Relaxed surfaces of Pd2Te3 (R-3)

Miller indices refer to the conventional cell with roughly a = 7.1 Å, c = 16.2 Å. A slab's termination, or an adsorbate's site, needn't be the most stable one. Unless it was free, the lattice is the bulk crystal's, which may come from another functional.

A (0001) slab (16 Pd and 24 Te atoms), relaxed in r2SCAN:
40
Lattice="7.1032 0 0 0 12.3031 0 0 0 25.5219" pbc="T T F"
Pd 0.078 12.24 7.302
Te 1.28 1.898 8.508
Te 4.734 8.143 8.605
Te 1.185 10.266 8.569
Te 4.881 12.289 8.551
Te 4.764 4.161 8.656
Te 1.157 6.147 8.653
Pd 3.649 2.038 9.927
Pd 0.036 4.04 9.9
Pd 3.616 10.244 9.896
Pd 3.53 6.162 10.023
Pd 7.061 8.201 9.978
Pd 0.069 12.288 10.127
Te 5.971 2.068 11.317
Te 2.377 4.065 11.257
Te 2.304 8.179 11.296
Te 2.486 12.302 11.321
Te 5.981 10.235 11.351
Te 5.796 6.337 11.526
Pd 7.081 4.221 12.756
Pd 3.574 10.133 12.766
Te 4.858 8.016 13.995
Te 1.065 2.052 14.201
Te 4.674 4.118 14.171
Te 1.247 6.175 14.226
Te 4.684 12.286 14.205
Te 1.175 10.289 14.264
Pd 3.483 2.065 15.395
Pd 3.593 6.153 15.543
Pd 0.022 8.192 15.499
Pd 7.006 0.012 15.595
Pd 7.038 4.109 15.626
Pd 3.516 10.314 15.622
Te 5.921 6.21 16.917
Te 2.395 8.207 16.869
Te 5.891 10.193 16.866
Te 2.272 0.152 17.014
Te 5.773 2.065 16.971
Te 2.366 4.087 16.953
Pd 3.474 2.113 18.22

A (0001) slab with H added as an adsorbate (1 H, 16 Pd and 24 Te atoms), relaxed in r2SCAN with the first 21 atoms held:
41
Lattice="7.1032 0 0 0 12.3031 0 0 0 25.5219" pbc="T T F"
Pd 0.078 12.24 6.052
Te 1.28 1.898 7.258
Te 1.185 10.266 7.319
Te 4.881 12.289 7.301
Te 4.764 4.161 7.406
Te 1.157 6.147 7.403
Te 4.734 8.143 7.355
Pd 0.036 4.04 8.65
Pd 3.616 10.244 8.646
Pd 3.649 2.038 8.677
Pd 7.061 8.201 8.728
Pd 3.53 6.162 8.773
Pd 0.069 12.288 8.877
Te 2.377 4.065 10.007
Te 2.304 8.179 10.046
Te 5.971 2.068 10.067
Te 5.981 10.235 10.101
Te 2.486 12.302 10.071
Te 5.796 6.337 10.276
Pd 7.081 4.221 11.506
Pd 3.574 10.133 11.516
Te 4.864 8.066 12.779
Te 4.671 4.117 12.924
Te 1.065 2.059 12.962
Te 1.232 6.167 13.002
Te 1.192 10.311 13.046
Te 4.695 12.3 12.982
Pd 3.477 2.075 14.185
Pd 3.601 6.167 14.273
Pd 0.039 8.205 14.282
Pd 6.994 0.045 14.395
Pd 7.01 4.106 14.396
Pd 3.559 10.29 14.365
Te 2.422 8.204 15.631
Te 2.317 0.089 15.743
Te 2.363 4.145 15.693
Te 5.916 6.221 15.676
Te 5.915 10.198 15.653
Te 5.77 2.083 15.774
Pd 3.313 2.106 17.005
H 2.041 2.057 17.925

A (0001) slab with H added as an adsorbate (1 H, 16 Pd and 24 Te atoms), relaxed in r2SCAN with the first 21 atoms held:
41
Lattice="7.1032 0 0 0 12.3031 0 0 0 25.5219" pbc="T T F"
Pd 0.078 12.24 6.052
Te 1.28 1.898 7.258
Te 1.185 10.266 7.319
Te 4.881 12.289 7.301
Te 4.764 4.161 7.406
Te 1.157 6.147 7.403
Te 4.734 8.143 7.355
Pd 0.036 4.04 8.65
Pd 3.616 10.244 8.646
Pd 3.649 2.038 8.677
Pd 7.061 8.201 8.728
Pd 3.53 6.162 8.773
Pd 0.069 12.288 8.877
Te 2.377 4.065 10.007
Te 2.304 8.179 10.046
Te 5.971 2.068 10.067
Te 5.981 10.235 10.101
Te 2.486 12.302 10.071
Te 5.796 6.337 10.276
Pd 7.081 4.221 11.506
Pd 3.574 10.133 11.516
Te 4.885 8.031 12.698
Te 4.679 4.171 12.78
Te 1.244 6.178 12.941
Te 1.065 2.004 13.07
Te 1.195 10.347 13.102
Te 4.679 12.269 13.096
Pd 3.513 2.177 14.088
Pd 3.604 6.164 14.208
Pd 0.019 8.185 14.239
Pd 7.034 4.135 14.361
Pd 3.538 10.217 14.405
Pd 6.967 0.029 14.551
Te 2.383 4.109 15.617
Te 2.389 8.139 15.609
Te 5.666 2.157 15.714
Te 5.887 6.211 15.651
Te 5.861 10.113 15.673
H 2.75 11.356 15.713
Te 1.628 0.024 16.67
Pd 3.284 1.999 16.823

A (0001) slab with CO added as an adsorbate (1 C, 1 O, 16 Pd and 24 Te atoms), relaxed in r2SCAN with the first 21 atoms held:
42
Lattice="7.1032 0 0 0 12.3031 0 0 0 25.5219" pbc="T T F"
Pd 0.078 12.24 6.052
Te 1.28 1.898 7.258
Te 1.185 10.266 7.319
Te 4.881 12.289 7.301
Te 4.764 4.161 7.406
Te 1.157 6.147 7.403
Te 4.734 8.143 7.355
Pd 0.036 4.04 8.65
Pd 3.616 10.244 8.646
Pd 3.649 2.038 8.677
Pd 7.061 8.201 8.728
Pd 3.53 6.162 8.773
Pd 0.069 12.288 8.877
Te 2.377 4.065 10.007
Te 2.304 8.179 10.046
Te 5.971 2.068 10.067
Te 5.981 10.235 10.101
Te 2.486 12.302 10.071
Te 5.796 6.337 10.276
Pd 7.081 4.221 11.506
Pd 3.574 10.133 11.516
Te 4.837 8.05 12.817
Te 1.122 2.053 12.971
Te 4.701 4.084 12.975
Te 1.248 6.162 12.97
Te 1.177 10.263 12.985
Te 4.69 12.301 12.984
Pd 3.503 2.049 14.304
Pd 3.596 6.138 14.297
Pd 0.038 8.18 14.265
Pd 7.048 12.298 14.305
Pd 7.075 4.104 14.369
Pd 3.532 10.285 14.353
Te 2.409 8.193 15.63
Te 5.912 10.193 15.61
Te 5.89 2.036 15.721
Te 2.352 4.153 15.722
Te 5.94 6.194 15.667
Te 2.274 0.042 15.751
Pd 3.51 2.079 17.041
C 3.587 2.108 18.947
O 3.62 2.122 20.087
